Relaxed surfaces of NaCdBi (F-43m)

Miller indices refer to the conventional cell with roughly a = 7.0 Å. A slab's termination, or an adsorbate's site, needn't be the most stable one. Unless it was free, the lattice is the bulk crystal's, which may come from another functional.

A (110) slab (6 Bi, 6 Cd and 6 Na atoms), relaxed in r2SCAN+rVV10:
18
Lattice="4.9322 0 0 0 6.9753 0 0 0 27.1506" pbc="T T F"
Bi 0 3.579 7.184
Na 0 0.078 7.292
Cd 2.466 2.173 7.7
Cd 0 5.135 9.704
Bi 2.466 6.918 9.771
Na 2.466 3.613 10.256
Na 0 6.765 12.272
Cd 2.466 1.553 12.359
Bi 0 3.334 12.355
Cd 0 5.04 14.791
Bi 2.466 6.822 14.795
Na 2.466 3.277 14.879
Na 0 0.125 16.894
Cd 2.466 1.647 17.447
Bi 0 3.431 17.38
Cd 0 5.661 19.451
Na 2.466 3.566 19.858
Bi 2.466 0.091 19.967

A (110) slab (12 Bi, 12 Cd and 12 Na atoms), relaxed in r2SCAN+rVV10 with the first 18 atoms held:
36
Lattice="4.9322 0 0 0 13.9505 0 0 0 29.6167" pbc="T T F"
Na 0 0 12.342
Cd 2.466 1.744 12.342
Bi 0 3.488 12.342
Na 0 6.975 12.342
Cd 2.466 8.719 12.342
Bi 0 10.463 12.342
Bi 2.466 0 14.808
Na 2.466 3.488 14.808
Cd 0 5.231 14.808
Bi 2.466 6.975 14.808
Na 2.466 10.463 14.808
Cd 0 12.207 14.808
Na 0 0 17.274
Cd 2.466 1.744 17.274
Bi 0 3.488 17.274
Na 0 6.975 17.274
Cd 2.466 8.719 17.274
Bi 0 10.463 17.274
Bi 0 3.835 7.137
Na 0 0.682 7.718
Cd 2.466 2.646 7.936
Cd 0 5.909 9.177
Bi 2.466 7.393 9.72
Na 2.466 10.436 9.694
Bi 2.466 13.936 9.717
Cd 0 12.312 10.03
Na 2.466 4.374 10.53
Na 2.466 4.374 19.086
Cd 0 12.312 19.587
Bi 2.466 7.393 19.897
Na 2.466 10.436 19.922
Bi 2.466 13.936 19.899
Cd 0 5.909 20.44
Cd 2.466 2.646 21.68
Na 0 0.682 21.899
Bi 0 3.835 22.48

A (210) slab (20 Bi, 20 Cd and 20 Na atoms), relaxed in r2SCAN+rVV10 with the first 26 atoms held:
60
Lattice="8.5429 0 0 -2.8476 12.735 0 0 0 30.4171" pbc="T T F"
Cd 0 1.91 12.089
Cd 2.848 8.278 12.089
Na 5.695 1.274 12.869
Bi 7.119 4.457 12.869
Na 0 7.641 12.869
Bi 1.424 10.825 12.869
Cd 4.271 3.821 13.649
Cd -1.424 10.188 13.649
Bi 0 0 14.429
Na 1.424 3.184 14.429
Bi 2.848 6.368 14.429
Na 4.271 9.551 14.429
Cd 0 5.731 15.209
Cd 2.848 12.098 15.209
Bi 4.271 1.91 15.988
Na 5.695 5.094 15.988
Bi -1.424 8.278 15.988
Na 0 11.462 15.988
Cd 1.424 1.274 16.768
Cd 4.271 7.641 16.768
Na 7.119 0.637 17.548
Bi 0 3.821 17.548
Na 1.424 7.004 17.548
Bi 2.848 10.188 17.548
Cd 5.695 3.184 18.328
Cd 0 9.551 18.328
Na -0.341 8.357 7.68
Bi 0.263 11.512 7.849
Bi 5.844 5.372 8.024
Na 1.477 1.313 8.33
Cd 6.367 2.736 8.738
Cd -2.16 10.781 9.112
Cd 3.298 4.673 9.151
Na 2.811 9.941 9.276
Bi 1.578 7.01 9.721
Bi 7.227 0.317 9.887
Na 0.33 4.18 10.12
Cd 1.434 12.612 10.32
Cd -1.344 6.582 10.372
Bi 2.921 2.494 11.21
Bi 5.686 8.975 11.299
Na 4.518 5.888 11.512
Na -1.227 12.215 11.57
Na 5.66 9.178 18.811
Na 2.799 2.78 18.957
Bi 4.192 5.763 19.155
Bi -1.327 12.13 19.193
Cd 1.317 5.145 19.971
Cd 4.452 11.516 20.169
Bi 5.558 1.147 20.533
Na 6.881 4.75 20.749
Bi -0.178 7.7 20.67
Na 1.67 10.497 20.723
Cd 5.436 7.552 21.224
Cd 2.707 1.022 21.366
Cd 7.901 1.992 21.82
Na -1.394 10.306 22.243
Bi 1.641 3.457 22.426
Na 2.407 7.107 22.362
Bi 4.182 9.763 22.515

A (331) slab (20 Bi, 20 Cd and 20 Na atoms), relaxed in r2SCAN+rVV10 with the first 28 atoms held:
60
Lattice="9.8645 0 0 2.4661 10.7496 0 0 0 30.8223" pbc="T T F"
Cd 2.466 2.829 11.811
Cd 7.398 2.829 11.811
Na 4.932 1.132 12.211
Na 9.865 1.132 12.211
Bi 2.466 8.487 13.011
Bi 7.398 8.487 13.011
Cd 4.932 6.789 13.411
Cd 9.865 6.789 13.411
Na 2.466 5.092 13.811
Na 7.398 5.092 13.811
Bi 2.466 1.697 14.611
Bi 7.398 1.697 14.611
Cd 0 0 15.011
Cd 4.932 0 15.011
Na 4.932 9.052 15.411
Na 9.865 9.052 15.411
Bi 4.932 5.658 16.211
Bi 9.865 5.658 16.211
Cd 2.466 3.96 16.611
Cd 7.398 3.96 16.611
Na 4.932 2.263 17.011
Na 9.865 2.263 17.011
Bi 2.466 9.618 17.812
Bi 7.398 9.618 17.812
Cd 4.932 7.921 18.212
Cd 9.865 7.921 18.212
Na 2.466 6.223 18.612
Na 7.398 6.223 18.612
Na 2.469 10.723 7.369
Bi 2.463 7.487 8.102
Bi 7.403 7.538 8.114
Na 2.454 4.222 9.03
Na 7.411 4.243 9.037
Cd 4.94 6.381 9.099
Cd 9.858 6.379 9.117
Cd 7.399 10.333 9.172
Bi 2.304 0.888 9.586
Bi 7.561 0.891 9.587
Cd 2.467 9.606 10.162
Na 5.285 8.77 10.864
Na 9.514 8.774 10.869
Bi 4.929 4.513 11.465
Bi 9.868 4.524 11.487
Bi 2.46 2.819 19.489
Bi 7.405 2.864 19.527
Cd 4.943 1.132 19.905
Cd 9.854 1.127 19.912
Na 4.925 10.27 20.001
Na 9.865 10.261 20.002
Bi 4.932 6.783 21.236
Cd 2.424 5.158 21.254
Cd 7.417 5.255 21.345
Bi 9.853 6.827 21.268
Na 4.939 3.378 22.027
Na 9.833 3.268 22.13
Bi 0.046 0.123 22.762
Bi 4.934 0.307 22.764
Cd 5.097 9.41 22.765
Cd 9.767 9.501 22.801
Na 2.475 7.715 23.133
